Relaxed structures from a DFT study of the etch step (*CH2)(*O)2SiF + HCl(g) → (*CH2)(*O)SiClF + *OH (HCl breaking the Si-O back bond; CH2 in place of one of the site's O neighbours) on α-cristobalite SiO2(101) with 4.9 single silanols per nm²

They can include metastable forms, forms that only their symmetry keeps from distorting, and reference structures, such as a clean host or a free molecule. Many lattices were held, and may come from another functional. Learned potentials proposed many of the starting structures, and made any amorphous part.

A slab (1 C, 1 Cl, 1 F, 18 H, 62 O and 32 Si atoms), relaxed in r2SCAN+rVV10 with the first 40 atoms held:
115
Lattice="12.8567 0 0 -2.0524 12.6918 0 0 0 22.5" pbc="T T F"
H 7.08 2.814 6
H 3.353 5.987 6
H -0.375 9.16 6
H 8.755 12.333 6
H 1.73 0.184 6.474
H 10.859 3.357 6.474
H 7.132 6.53 6.474
H 3.405 9.703 6.474
O 5.86 1.102 7.332
O 2.133 4.275 7.332
O 11.262 7.448 7.332
O 7.535 10.621 7.332
Si 6.589 2.542 7.355
Si 2.862 5.715 7.355
Si -0.866 8.888 7.355
Si 8.264 12.061 7.355
Si 2.254 0.295 7.843
O 9.267 0.518 7.774
Si 11.383 3.467 7.843
O 5.539 3.691 7.774
Si 7.656 6.64 7.843
O 1.812 6.864 7.774
Si 3.929 9.813 7.843
O 10.941 10.037 7.774
O 0 2.816 7.898
O 9.129 5.989 7.898
O 5.402 9.162 7.898
O 1.675 12.335 7.898
Si 5.232 0.017 8.345
O 2.383 1.84 8.29
Si 1.505 3.19 8.345
O 11.512 5.013 8.29
Si 10.634 6.363 8.345
O 7.785 8.186 8.29
Si 6.907 9.536 8.345
O 4.058 11.358 8.29
O 7.806 2.577 8.414
O 4.078 5.75 8.414
O 0.351 8.923 8.414
O 9.481 12.096 8.414
Si 10.777 11.238 8.845
Si 9.1 1.712 8.863
O 10.407 2.664 8.869
Si 5.379 4.893 8.851
O 6.679 5.851 8.863
Si 1.649 8.066 8.855
O 2.953 9.023 8.864
O -0.771 12.188 8.865
O 1.573 3.896 9.792
O 10.644 7.032 9.814
O 6.983 10.149 9.827
O 5.26 0.613 9.851
O 5.202 4.303 10.343
O 10.54 10.668 10.332
O 8.871 1.108 10.364
O 1.451 7.511 10.359
H 5.418 11.962 10.823
O 0.205 2.193 11.163
Si 0.909 3.645 11.233
Si 4.594 0.471 11.317
O 9.132 5.482 11.271
Si 9.983 6.857 11.275
O 5.442 8.602 11.347
Si 6.282 9.981 11.268
O 5.267 11.239 11.446
O 1.798 11.735 11.416
O 3.556 1.686 11.576
O -0.155 4.812 11.561
O 9.017 8.103 11.615
Si 11.092 10.893 11.833
O 10.979 0.813 11.948
Si 9.48 1.428 11.857
Si 5.708 4.536 11.866
Si 1.942 7.691 11.894
O 9.617 3.03 12.046
O -0.315 10.195 11.964
O 7.171 3.898 12.103
O 3.418 7.071 12.086
O 5.819 6.11 12.209
O -1.559 12.46 12.174
Si 12.516 1.147 12.273
Si 8.71 4.338 12.34
O 2.046 9.248 12.331
O 5.767 0.638 12.41
O 2.051 3.692 12.376
O 11.171 6.816 12.371
Si 4.957 7.46 12.394
O 7.423 10.023 12.412
Si 1.184 10.615 12.407
Si 3.363 2.816 12.733
Si -0.39 5.92 12.725
O 4.66 3.771 12.832
O 0.9 6.892 12.842
Si 8.779 9.203 12.791
O 10.039 10.218 12.854
C 8.59 0.615 13.259
H 6.944 12.286 13.275
Si 6.804 0.433 13.613
O -0.167 1.817 13.753
O 8.894 4.854 13.861
O 5.241 7.957 13.915
O 1.22 11.288 13.885
H 9.017 1.108 14.147
H 0.72 1.749 14.136
O -0.752 5.174 14.125
O 3.007 2.139 14.169
H 9.789 5.056 14.165
H 4.973 8.852 14.153
H -0.408 4.282 14.256
O 8.641 8.54 14.254
H 7.839 8.038 14.44
H 3.708 1.668 14.631
H 0.997 10.742 14.643
Cl 4.434 11.333 14.583
F 6.359 1.51 14.702

A slab (1 C, 1 Cl, 1 F, 18 H, 62 O and 32 Si atoms), relaxed in r2SCAN+rVV10 with the first 40 atoms held:
115
Lattice="12.8567 0 0 -2.0524 12.6918 0 0 0 22.5" pbc="T T F"
H 7.08 2.814 6
H 3.353 5.987 6
H -0.375 9.16 6
H 8.755 12.333 6
H 1.73 0.184 6.474
H 10.859 3.357 6.474
H 7.132 6.53 6.474
H 3.405 9.703 6.474
O 5.86 1.102 7.332
O 2.133 4.275 7.332
O 11.262 7.448 7.332
O 7.535 10.621 7.332
Si 6.589 2.542 7.355
Si 2.862 5.715 7.355
Si -0.866 8.888 7.355
Si 8.264 12.061 7.355
Si 2.254 0.294 7.843
O 9.266 0.518 7.774
Si 11.383 3.467 7.843
O 5.539 3.691 7.774
Si 7.656 6.64 7.843
O 1.812 6.864 7.774
Si 3.929 9.813 7.843
O 10.942 10.037 7.774
O 0 2.816 7.898
O 9.129 5.989 7.898
O 5.402 9.162 7.898
O 1.675 12.335 7.898
Si 5.232 0.017 8.345
O 2.383 1.84 8.29
Si 1.505 3.19 8.345
O 11.512 5.013 8.29
Si 10.634 6.363 8.345
O 7.785 8.186 8.29
Si 6.907 9.536 8.345
O 4.058 11.358 8.29
O 7.806 2.577 8.414
O 4.078 5.75 8.414
O 0.351 8.923 8.414
O 9.48 12.096 8.414
Si 5.381 4.893 8.849
Si 10.777 11.239 8.846
Si 9.1 1.713 8.862
O 10.407 2.668 8.866
O 6.68 5.851 8.865
Si 1.651 8.064 8.853
O 2.954 9.027 8.874
O -0.77 12.188 8.869
O 5.218 0.632 9.841
O 1.569 3.868 9.809
O 10.669 7.027 9.815
O 6.92 10.167 9.827
O 5.219 4.291 10.34
O 1.468 7.479 10.348
O 10.553 10.657 10.332
O 8.882 1.138 10.363
O 0.204 2.162 11.205
O 9.19 5.407 11.23
O 5.605 8.369 11.24
Si 4.603 0.467 11.319
Si 0.92 3.607 11.257
Si 10.007 6.803 11.264
Si 6.251 9.855 11.262
O 1.931 11.673 11.472
O 3.488 1.605 11.607
O -0.132 4.785 11.596
O 9.014 8.024 11.614
H 4.19 10.606 11.577
O 5.095 10.94 11.614
Si 9.497 1.383 11.849
Si -1.744 10.853 11.836
O 10.985 0.74 11.918
Si 5.747 4.459 11.862
Si 1.987 7.657 11.873
O -0.276 10.187 11.945
O 9.671 2.975 12.126
O 7.223 3.834 12.073
O 3.458 7.021 12.061
O -1.553 12.414 12.21
Si 12.506 1.094 12.29
Si 8.755 4.29 12.325
O 5.852 6.003 12.293
O 2.121 9.225 12.259
O 5.788 0.718 12.384
O 2.068 3.647 12.4
O 11.182 6.789 12.38
Si 5.004 7.372 12.378
O 7.437 10.011 12.359
Si 1.217 10.562 12.429
Si -0.36 5.915 12.736
Si 8.763 9.161 12.742
Si 3.373 2.76 12.751
O 4.702 3.669 12.805
O 0.931 6.888 12.831
O 10.057 10.133 12.833
H 6.769 12.165 13.105
C 8.586 0.538 13.215
Si 6.811 0.633 13.607
O -0.225 1.743 13.782
O 8.953 4.896 13.822
O 5.116 8.046 13.843
O 1.124 11.071 13.958
H 9.119 0.862 14.123
H 9.865 4.899 14.149
O 3.102 2.108 14.217
O -0.729 5.206 14.157
H 6.001 8.212 14.193
O 8.391 8.486 14.175
H 0.595 1.552 14.255
H -0.28 4.38 14.368
H 8.87 7.697 14.446
H 1.951 11.281 14.411
F 6.51 1.896 14.531
H 3.857 2.038 14.808
Cl 4.234 11.723 14.804
